Relaxed point defects in AgHg2AlS4 (I-42m)

Each is one defect in a periodic cell, named by the atoms that it adds and removes. Nearby atoms may have rearranged, and its site needn't be the most stable one. Unless it was free, the lattice is the bulk crystal's, which may come from another functional.

Fe in place of one Al atom (Ag6Al5FeHg12S24, charge -1, atomic moments summing to 3.7 μB), relaxed in r2SCAN:
48
Lattice="2.9183 -8.7549 -5.5279 2.9183 8.7549 -5.5279 8.7549 -2.9183 5.5279" pbc="T T T"
Ag 5.82 -0.013 -11.01
Hg 5.753 -2.87 -8.299
S 7.15 -4.464 -6.776
S 4.479 -1.339 -6.784
S 10.356 -1.321 -6.8
S 7.199 1.346 -6.799
S 4.526 4.483 -6.777
Al 5.837 -5.805 -5.53
Ag 8.769 -2.9 -5.537
Fe 5.851 -0.001 -5.529
Al 11.673 0 -5.523
Ag 2.941 2.909 -5.51
Al 5.843 5.828 -5.524
S 7.181 -7.167 -4.321
S 4.512 -4.475 -4.286
S 10.332 -4.519 -4.306
S 7.198 -1.357 -4.266
S 12.989 -1.321 -4.262
S 4.483 1.327 -4.261
S 10.337 1.32 -4.272
S 7.155 4.485 -4.266
S 4.517 7.152 -4.271
Hg 5.817 -8.705 -2.767
Hg 3.002 -5.868 -2.772
Hg 8.737 -5.836 -2.785
Hg 11.684 -2.973 -2.755
Hg 5.902 -2.885 -2.772
Hg 8.742 -0.078 -2.767
Hg 2.933 0.053 -2.757
Hg 5.732 2.895 -2.763
Hg 8.736 5.807 -2.771
Hg 11.687 2.873 -2.749
S 10.079 -7.42 -1.255
S 4.245 -1.603 -1.253
S 7.433 1.592 -1.285
S 7.438 -4.265 -1.228
S 10.105 -1.605 -1.224
S 1.567 1.593 -1.212
S 10.097 4.242 -1.246
Ag 5.858 -0.013 -0.058
Ag 5.831 -5.843 -0.014
Ag 11.661 -5.824 -0.023
Al 8.771 -2.931 0.02
Al 8.749 2.903 -0.02
S 10.071 1.562 1.23
S 10.083 -4.256 1.285
S 7.419 -1.6 1.251
Hg 8.749 -0.014 2.773

Fe in place of one Al atom (Ag6Al5FeHg12S24, charge +1, atomic moments summing to 3.7 μB), relaxed in r2SCAN:
48
Lattice="2.9183 -8.7549 -5.5279 2.9183 8.7549 -5.5279 8.7549 -2.9183 5.5279" pbc="T T T"
Hg 5.811 -2.951 -8.327
Hg 8.77 -0.006 -8.265
S 7.173 -4.494 -6.766
S 4.524 -1.354 -6.755
S 10.349 -1.344 -6.757
S 7.159 1.351 -6.762
S 4.503 4.507 -6.769
Ag 2.932 -8.732 -5.513
Al 5.844 -5.85 -5.536
Ag 2.947 -2.891 -5.543
Ag 8.743 -2.895 -5.521
Fe 5.854 0.005 -5.524
Al 11.687 -0.017 -5.502
Ag 2.947 2.906 -5.505
S 7.159 -7.175 -4.26
S 4.503 -4.498 -4.303
S 10.328 -4.523 -4.289
S 7.176 -1.342 -4.284
S 4.516 1.335 -4.293
S 10.336 1.337 -4.294
S 7.172 4.501 -4.299
S 4.504 7.174 -4.256
S 13.003 -1.352 -4.239
Hg 8.78 -5.87 -2.756
Hg 2.915 -5.805 -2.777
Hg 5.849 -2.93 -2.755
Hg 2.879 0.009 -2.788
Hg 8.785 -0.013 -2.767
Hg 5.833 2.942 -2.761
Hg 8.752 5.806 -2.769
Hg 11.656 -2.971 -2.746
Hg 11.652 2.901 -2.741
S 7.429 -4.257 -1.262
S 4.242 -1.581 -1.281
S 1.584 1.587 -1.266
S 7.42 1.573 -1.268
S 10.109 -7.433 -1.214
S 10.102 -1.593 -1.231
S 10.097 4.261 -1.237
Ag 5.845 -5.843 -0.035
Al 2.919 -2.899 0.003
Al 8.745 -2.915 0.002
Ag 5.805 0.016 -0.029
Al 8.752 2.911 -0.021
S 10.08 -4.276 1.227
S 7.393 -1.592 1.233
S 10.074 1.562 1.231
Hg 8.719 -0.019 2.745

Fe in place of one Al atom (Ag6Al5FeHg12S24, charge +3, atomic moments summing to 2.2 μB), loosely relaxed in r2SCAN:
48
Lattice="2.9183 -8.7549 -5.5279 2.9183 8.7549 -5.5279 8.7549 -2.9183 5.5279" pbc="T T T"
Hg 5.791 -2.94 -8.293
S 7.188 -4.473 -6.758
S 10.327 -1.358 -6.763
S 7.164 1.329 -6.8
S 4.478 4.475 -6.77
S 4.519 -1.34 -6.749
Ag 2.942 -8.719 -5.516
Al 5.851 -5.844 -5.538
Ag 2.97 -2.889 -5.549
Ag 8.719 -2.866 -5.48
Fe 5.862 0.02 -5.536
Al 11.668 -0.017 -5.514
Ag 2.97 2.868 -5.474
S 7.181 -7.169 -4.269
S 4.519 -4.479 -4.3
S 10.312 -4.506 -4.283
S 13.007 -1.354 -4.258
S 7.171 -1.302 -4.279
S 4.527 1.31 -4.28
S 10.306 1.342 -4.305
S 7.187 4.481 -4.321
S 4.484 7.163 -4.281
Hg 5.881 -8.782 -2.795
Hg 2.916 -5.786 -2.792
Hg 11.665 -2.972 -2.756
Hg 2.862 0.009 -2.754
Hg 11.654 2.908 -2.785
Hg 5.837 2.962 -2.774
Hg 8.802 -5.883 -2.734
Hg 5.87 -2.915 -2.749
Hg 8.794 0.01 -2.729
Hg 8.763 5.775 -2.74
S 7.42 -4.276 -1.253
S 4.25 -1.574 -1.275
S 1.569 1.598 -1.258
S 10.119 -7.431 -1.197
S 10.115 -1.592 -1.221
S 7.411 1.585 -1.247
S 10.122 4.252 -1.201
Ag 5.815 -5.872 -0.099
Al 2.914 -2.92 -0.017
Al 8.734 -2.912 0.005
Ag 5.808 0.026 -0.04
Al 8.755 2.911 0.015
S 10.094 -4.266 1.22
S 7.357 -1.593 1.224
S 10.088 1.542 1.243
Hg 8.679 -0.025 2.725

Fe in place of one Al atom (Ag6Al5FeHg12S24, charge -3, atomic moments summing to 3.6 μB), relaxed in r2SCAN:
48
Lattice="2.9183 -8.7549 -5.5279 2.9183 8.7549 -5.5279 8.7549 -2.9183 5.5279" pbc="T T T"
Hg 5.78 -2.839 -8.311
S 7.122 -4.479 -6.792
S 4.438 -1.381 -6.783
S 10.339 -1.321 -6.801
S 4.512 4.463 -6.771
S 7.159 1.312 -6.749
Al 5.82 -5.802 -5.533
Ag 14.551 -2.958 -5.473
Ag 8.766 -2.931 -5.55
Fe 5.806 -0.048 -5.545
Al 11.659 -0.012 -5.529
Ag 8.715 2.878 -5.51
Al 5.824 5.808 -5.525
S 7.199 -7.143 -4.354
S 10.35 -4.51 -4.335
S 4.543 -4.443 -4.289
S 7.211 -1.355 -4.329
S 13.004 -1.298 -4.279
S 4.484 1.334 -4.325
S 10.347 1.316 -4.273
S 7.151 4.491 -4.267
S 4.537 7.163 -4.285
Hg 5.829 -8.625 -2.752
Hg 3.07 -5.847 -2.755
Hg 8.767 -5.803 -2.783
Hg 11.725 -2.938 -2.761
Hg 8.736 -0.094 -2.782
Hg 5.72 2.884 -2.783
Hg 8.753 5.828 -2.766
Hg 5.973 -2.823 -2.733
Hg 3.013 0.118 -2.716
S 7.415 1.574 -1.291
S 10.058 -7.428 -1.246
S 7.42 -4.3 -1.185
S 4.23 -1.627 -1.236
S 10.082 -1.637 -1.227
S 1.546 1.58 -1.182
S 10.081 4.22 -1.249
Ag 11.629 -5.841 0.004
Al 8.768 -2.957 0.028
Ag 5.853 -0.036 -0.038
Ag 11.655 -0.012 0.013
Al 8.731 2.885 -0.039
S 7.438 -1.599 1.242
S 10.065 1.572 1.209
S 10.106 -4.229 1.302
Hg 8.792 -5.858 2.772
Hg 8.77 0.014 2.792

Fe in place of one Al atom (Ag6Al5FeHg12S24, charge -2, atomic moments summing to 3 μB), relaxed in r2SCAN:
48
Lattice="2.9183 -8.7549 -5.5279 2.9183 8.7549 -5.5279 8.7549 -2.9183 5.5279" pbc="T T T"
Ag 5.812 -0.025 -10.995
Hg 5.757 -2.852 -8.305
S 7.128 -4.469 -6.781
S 4.477 -1.347 -6.776
S 10.352 -1.314 -6.807
S 7.176 1.331 -6.752
S 4.525 4.479 -6.775
Ag 8.776 -2.92 -5.556
Al 5.824 -5.8 -5.526
Fe 5.83 -0.02 -5.53
Al 11.668 -0.004 -5.525
Ag 2.918 2.916 -5.525
Ag 8.735 2.896 -5.524
Al 5.84 5.823 -5.524
S 7.187 -7.157 -4.337
S 4.522 -4.461 -4.279
S 10.336 -4.519 -4.32
S 7.201 -1.359 -4.32
S 12.989 -1.314 -4.267
S 4.487 1.335 -4.309
S 10.34 1.315 -4.27
S 7.156 4.488 -4.264
S 4.53 7.155 -4.273
Hg 5.805 -8.654 -2.751
Hg 3.035 -5.874 -2.76
Hg 8.747 -5.827 -2.785
Hg 5.945 -2.848 -2.759
Hg 8.721 -0.104 -2.78
Hg 5.711 2.887 -2.775
Hg 11.696 2.879 -2.755
Hg 8.742 5.816 -2.77
Hg 11.702 -2.972 -2.749
Hg 2.983 0.1 -2.748
S 7.426 1.584 -1.292
S 10.075 -7.42 -1.249
S 7.433 -4.285 -1.206
S 4.241 -1.612 -1.246
S 10.094 -1.622 -1.224
S 1.555 1.586 -1.194
S 10.09 4.233 -1.244
Ag 5.858 -0.021 -0.058
Ag 11.661 -5.823 -0.014
Al 8.775 -2.948 0.027
Al 8.737 2.893 -0.031
S 7.431 -1.601 1.249
S 10.062 1.564 1.219
S 10.096 -4.247 1.301
Hg 8.762 -0.005 2.785

Fe in place of one Al atom (Ag6Al5FeHg12S24, atomic moments summing to 4.5 μB), relaxed in r2SCAN:
48
Lattice="2.9183 -8.7549 -5.5279 2.9183 8.7549 -5.5279 8.7549 -2.9183 5.5279" pbc="T T T"
Ag 5.836 0.002 -11.035
Hg 5.805 -2.925 -8.321
S 7.162 -4.485 -6.77
S 4.505 -1.35 -6.779
S 10.35 -1.337 -6.777
S 7.179 1.348 -6.786
S 4.511 4.496 -6.773
Al 5.837 -5.828 -5.528
Ag 8.759 -2.912 -5.516
Fe 5.846 0.001 -5.527
Al 11.679 -0.007 -5.518
Ag 2.93 2.913 -5.513
S 7.165 -7.175 -4.29
S 4.508 -4.49 -4.286
S 10.338 -4.521 -4.289
S 7.181 -1.349 -4.267
S 12.998 -1.338 -4.257
S 4.498 1.337 -4.269
S 10.338 1.328 -4.283
S 7.162 4.495 -4.284
S 4.511 7.166 -4.27
Hg 5.843 -8.745 -2.752
Hg 8.754 -5.86 -2.776
Hg 2.939 -5.827 -2.78
Hg 11.666 -2.958 -2.755
Hg 2.904 0.019 -2.77
Hg 8.77 -0.029 -2.767
Hg 5.803 2.931 -2.754
Hg 11.672 2.898 -2.752
Hg 8.748 5.818 -2.774
Hg 5.859 -2.923 -2.748
S 4.246 -1.586 -1.26
S 7.428 1.584 -1.273
S 10.088 -7.43 -1.245
S 7.44 -4.261 -1.25
S 10.1 -1.596 -1.237
S 1.582 1.588 -1.24
S 10.096 4.254 -1.247
Ag 5.838 -5.836 -0.021
Ag 11.67 -5.83 -0.02
Al 2.921 -2.913 0
Al 8.761 -2.923 0.009
Ag 5.836 0.004 -0.034
Al 8.755 2.912 -0.019
S 7.41 -1.595 1.238
S 10.067 1.568 1.24
S 10.082 -4.261 1.259
Hg 8.737 -0.024 2.766

Fe in place of one Al atom (Ag6Al5FeHg12S24, charge +2, atomic moments summing to 2.9 μB), relaxed in r2SCAN:
48
Lattice="2.9183 -8.7549 -5.5279 2.9183 8.7549 -5.5279 8.7549 -2.9183 5.5279" pbc="T T T"
Hg 5.818 -2.964 -8.35
Hg 8.781 -0.018 -8.273
S 7.172 -4.481 -6.754
S 4.537 -1.351 -6.771
S 10.331 -1.36 -6.76
S 7.154 1.349 -6.787
S 4.488 4.494 -6.758
Ag 2.966 -2.874 -5.567
Ag 2.934 -8.698 -5.509
Al 5.846 -5.852 -5.532
Ag 8.722 -2.885 -5.503
Fe 5.853 0.015 -5.535
Al 11.672 -0.022 -5.515
Ag 2.975 2.875 -5.491
S 7.167 -7.175 -4.255
S 4.503 -4.48 -4.309
S 10.323 -4.51 -4.291
S 7.167 -1.317 -4.285
S 4.523 1.318 -4.278
S 10.326 1.342 -4.296
S 7.184 4.477 -4.314
S 4.504 7.182 -4.27
S 13.003 -1.338 -4.237
Hg 8.802 -5.877 -2.752
Hg 2.909 -5.772 -2.784
Hg 5.85 -2.924 -2.753
Hg 2.863 -0.011 -2.778
Hg 5.845 2.962 -2.753
Hg 8.755 5.781 -2.759
Hg 11.66 -2.971 -2.743
Hg 8.791 0.006 -2.749
Hg 11.648 2.916 -2.748
S 7.42 -4.265 -1.265
S 4.242 -1.579 -1.274
S 1.586 1.586 -1.269
S 7.413 1.576 -1.254
S 10.113 -7.435 -1.201
S 10.108 -1.589 -1.227
S 10.112 4.264 -1.208
Ag 5.848 -5.879 -0.075
Al 2.922 -2.91 0.007
Al 8.733 -2.914 0.001
Ag 5.797 0.029 -0.023
Al 8.758 2.907 0
S 10.087 -4.279 1.212
S 7.373 -1.597 1.231
S 10.073 1.537 1.237
Hg 8.695 -0.029 2.744
